Relaxed structures from a DFT study of the gas-phase oxidative addition Ru(CO)3 + HCl → RuHCl(CO)3

They can include metastable forms and fragments. Learned potentials proposed many of the starting structures.

The reactants' complex (3 C, 1 Cl, 1 H, 3 O and 1 Ru atoms, singlet), relaxed in ωB97X-D3(BJ):
9
pbc="F F F"
Ru -0.253 -0.175 0.127
C 0.727 -0.859 1.529
O 1.308 -1.319 2.406
C 1.142 -0.702 -1.067
O 2.056 -0.835 -1.748
C -0.792 1.281 1.254
O -0.934 2.234 1.873
Cl -1.867 0.441 -1.647
H -1.387 -0.066 -2.727
